Relaxed surfaces of GaIn3N4 (Pmn21)

Miller indices refer to the conventional cell with roughly a = 6.9 Å, b = 6.0 Å, c = 5.6 Å. A slab's termination, or an adsorbate's site, needn't be the most stable one. Unless it was free, the lattice is the bulk crystal's, which may come from another functional.

A (010) slab (4 Ga, 12 In and 16 N atoms), relaxed in r2SCAN+rVV10:
32
Lattice="5.5708 0 0 0 6.886 0 0 0 24.6063" pbc="T T F"
N 0.615 3.443 7.169
N 0.865 0 7.405
In 2.64 3.443 7.461
Ga 2.641 0 7.732
In 0.034 1.725 8.216
In 0.034 5.161 8.216
N 3.456 1.631 8.268
N 3.456 5.255 8.268
In 2.788 1.731 10.388
N 0.635 1.837 10.361
N 0.635 5.049 10.361
In 2.788 5.155 10.388
In 0.032 0 11.313
Ga 0.022 3.443 11.273
N 3.646 3.443 11.295
N 3.439 0 11.464
N 0.654 3.443 13.142
N 0.861 0 13.311
Ga 2.807 0 13.333
In 2.818 3.443 13.293
N 3.421 1.606 14.245
In 0.003 1.712 14.218
In 0.003 5.174 14.218
N 3.421 5.28 14.245
N 0.67 1.812 16.338
N 0.67 5.074 16.338
In 2.819 1.718 16.39
In 2.819 5.168 16.39
Ga 5.426 3.443 16.874
In 5.425 0 17.145
N 3.65 3.443 17.201
N 3.401 0 17.437

A (010) slab (4 Ga, 12 In and 16 N atoms), relaxed in r2SCAN+rVV10:
32
Lattice="5.5708 0 0 0 6.886 0 0 0 24.246" pbc="T T F"
N 0.615 1.825 7.208
N 0.615 5.061 7.208
In 2.646 1.744 7.412
In 2.646 5.142 7.412
Ga 0.041 3.443 8.046
In 0.026 0 8.096
N 3.662 3.443 8.12
N 3.451 0 8.304
N 0.65 3.443 9.973
N 0.852 0 10.157
Ga 2.783 0 10.193
In 2.805 3.443 10.153
N 3.436 1.605 11.079
In 0.032 1.726 11.082
In 0.032 5.16 11.082
N 3.436 5.281 11.079
In 2.817 1.717 13.164
N 0.651 1.838 13.167
N 0.651 5.048 13.167
In 2.817 5.169 13.164
In 0.02 0 14.093
N 3.637 3.443 14.089
Ga 5.568 3.443 14.053
N 3.435 0 14.273
N 0.665 3.443 15.942
N 0.876 0 16.126
Ga 2.827 0 16.2
In 2.811 3.443 16.15
In 5.431 1.699 16.834
In 5.431 5.187 16.834
N 3.401 1.618 17.038
N 3.401 5.268 17.038

A (100) slab (4 Ga, 12 In and 16 N atoms), relaxed in r2SCAN+rVV10 with the first 16 atoms held:
32
Lattice="5.5708 0 0 0 5.965 0 0 0 26.501" pbc="T T F"
N 0.837 1.034 10.613
Ga 2.78 1.013 10.613
In 0.007 5.022 10.613
N 3.415 5.133 10.613
N 3.41 1.931 12.224
In 0.003 1.97 12.343
In 2.789 3.995 12.326
N 0.624 4.034 12.445
N 0.63 0.832 14.056
In 2.793 0.943 14.056
N 3.622 4.931 14.056
Ga 5.566 4.952 14.056
N 0.624 4.034 15.667
In 0.003 1.97 15.769
In 2.789 3.995 15.786
N 3.41 1.931 15.888
N 0.645 0.865 7.126
N 3.663 4.902 7.135
In 2.694 0.757 7.32
Ga 5.451 5.171 7.459
In 0.015 1.983 8.829
N 0.657 4.026 8.785
In 2.817 3.969 8.852
N 3.428 1.925 8.993
N 0.844 1.029 17.524
Ga 2.791 1.02 17.54
In 0.006 5.029 17.528
N 3.421 5.141 17.527
N 3.415 1.925 19.122
In 5.467 2.127 19.083
In 2.662 3.871 19.077
N 0.617 4.065 19.341

A (110) slab (6 Ga, 18 In and 24 N atoms), relaxed in r2SCAN+rVV10 with the first 16 atoms held:
48
Lattice="5.5708 0 0 0 9.1104 0 0 0 27.2489" pbc="T T F"
N 3.41 2.482 11.727
In 0.003 2.598 11.679
N 0.837 0.677 12.103
Ga 2.78 0.663 12.088
N 3.622 5.831 12.795
Ga 5.566 5.845 12.81
In 2.789 3.91 13.219
N 0.624 4.026 13.171
N 3.41 0.047 13.836
In 0.003 9.093 13.944
N 0.63 7.053 14.205
In 2.793 7.125 14.289
In 0.007 3.288 15.118
N 3.415 3.361 15.202
In 2.789 1.32 15.463
N 0.624 1.256 15.57
N 3.419 7.689 7.209
In 5.466 7.665 7.333
N 0.869 5.869 7.578
Ga 2.663 6.131 7.855
N 3.639 1.97 8.244
N 0.65 0.098 8.642
In 2.806 0.082 8.589
Ga 5.41 1.807 8.628
In 0.001 5.153 9.364
N 3.42 5.234 9.36
N 0.656 3.138 9.692
In 2.804 3.195 9.72
In 5.569 8.451 10.64
N 3.405 8.584 10.661
N 0.621 6.424 11.047
In 2.786 6.549 10.975
N 3.41 6.4 16.234
In 0.009 6.487 16.188
N 0.827 4.566 16.636
Ga 2.768 4.589 16.578
N 3.636 0.643 17.321
Ga 0.011 0.678 17.36
In 2.785 7.84 17.75
N 0.632 7.962 17.664
N 3.427 3.971 18.377
In 2.65 2.005 18.593
In 0.009 3.847 18.56
N 0.609 1.826 18.762
In 5.454 7.093 19.487
N 3.409 7.313 19.721
In 2.65 5.384 19.81
N 0.611 5.229 20.078

A (120) slab (8 Ga, 24 In and 32 N atoms), relaxed in r2SCAN+rVV10:
64
Lattice="5.5708 0 0 0 15.0083 0 0 0 25.129" pbc="T T F"
N 0.634 1.169 7.117
In 2.666 1.318 7.419
N 3.42 3.26 7.476
In 5.463 3.019 7.684
N 0.638 7.171 7.985
In 2.689 7.295 8.169
N 3.672 9.114 8.157
Ga 5.452 8.802 8.481
N 0.871 13.056 8.728
In 0.036 14.963 8.769
N 3.453 14.913 8.868
Ga 2.652 13.207 9.044
In 2.804 3.991 9.387
N 0.651 3.885 9.494
In 0.018 5.931 9.611
N 3.432 6.007 9.729
N 0.658 9.811 9.91
In 2.812 9.905 9.927
In 0.027 11.844 10.194
N 3.449 11.948 10.209
N 0.634 0.91 10.708
In 2.799 0.844 10.779
Ga 0.015 2.743 10.974
N 3.641 2.785 10.971
N 0.853 6.745 11.442
Ga 2.797 6.743 11.443
N 3.424 8.596 11.604
In 0.02 8.701 11.668
N 0.637 12.52 12.196
In 2.796 12.641 12.176
In 0.036 14.605 12.329
N 3.439 14.675 12.461
N 0.654 3.493 12.668
In 2.821 3.562 12.8
N 3.422 5.648 12.934
In 0.011 5.527 12.953
In 2.805 9.467 13.461
N 0.639 9.572 13.525
Ga 0.012 11.424 13.686
N 3.639 11.422 13.687
N 0.856 0.375 14.158
Ga 2.801 0.417 14.155
In 0.014 2.315 14.35
N 3.419 2.25 14.421
N 0.664 6.219 14.92
In 2.812 6.324 14.935
In 0.027 8.262 15.202
N 3.444 8.357 15.219
N 0.647 12.161 15.4
In 2.803 12.237 15.518
N 3.437 14.283 15.635
In 0.019 14.177 15.742
Ga 5.438 4.96 16.085
N 0.668 3.254 16.261
In 2.821 3.205 16.36
N 3.656 5.112 16.401
Ga 2.667 9.366 16.648
N 0.887 9.053 16.972
In 5.475 10.873 16.96
N 3.423 10.997 17.144
In 2.677 0.141 17.445
In 5.452 1.841 17.71
N 0.635 14.908 17.653
N 3.419 1.99 18.012
